Crystal record: CaZnAsI (Pmm2)

CaZnAsI was modelled from SrZnAsI (Pmm2; itself a randomly generated crystal) by replacing Sr by Ca.

Structure relaxed by PBEsol in the program VASP. Also run on that structure: the hybrid HSE06@PBE (GPAW). Relaxed separately: the machine-learned potential MACE-MPA-0.

Computing times, on virtual CPUs of a shared server
Method | k-points | One run
PBEsol (VASP) | 9×8×6 | not given
HSE06@PBE (GPAW) | 5×5×4 | 2.7 min on 2 CPUs
MACE-MPA-0 | n/a | under 1 s on 1 CPU
One run is the wall time to compute the 4-atom cell from scratch, at fixed geometry with those k-points, plus any analysis of its bands, orbitals and charges, which differs between methods.

Spin-orbit coupling is left out of the properties listed below, though the crystal holds I. The formation energy's elemental references include the I2 molecule.

The crystal is orthorhombic (Pmm2). Its primitive cell in fractional coordinates:
a, b, c = 4.283, 4.77, 6.637 Å; α, β, γ = 90°, 90°, 90°
Zn 0 0 0.4979
As 0.5 0 0.3499
Ca 0.5 0.5 0.1223
I 0 0.5 0.7936

Ca has 2 As at 2.82 and 2 I at 3.06 Å.

Property | PBEsol | HSE06@PBE | MACE-MPA-0
Band gap (eV) | 1.02 | 1.76 | n/a
Formation energy (eV/atom) | −0.715 | n/a | −0.790
Volume per atom (Å³) | 33.90 | n/a | 34.86
Harmonic-mean electron mass (m_e) | 0.203 | n/a | n/a

In PBEsol the gap is indirect; the valence edge is mainly As p.

At 0 K, MACE-MPA-0 finds almost no stiffness against one strain.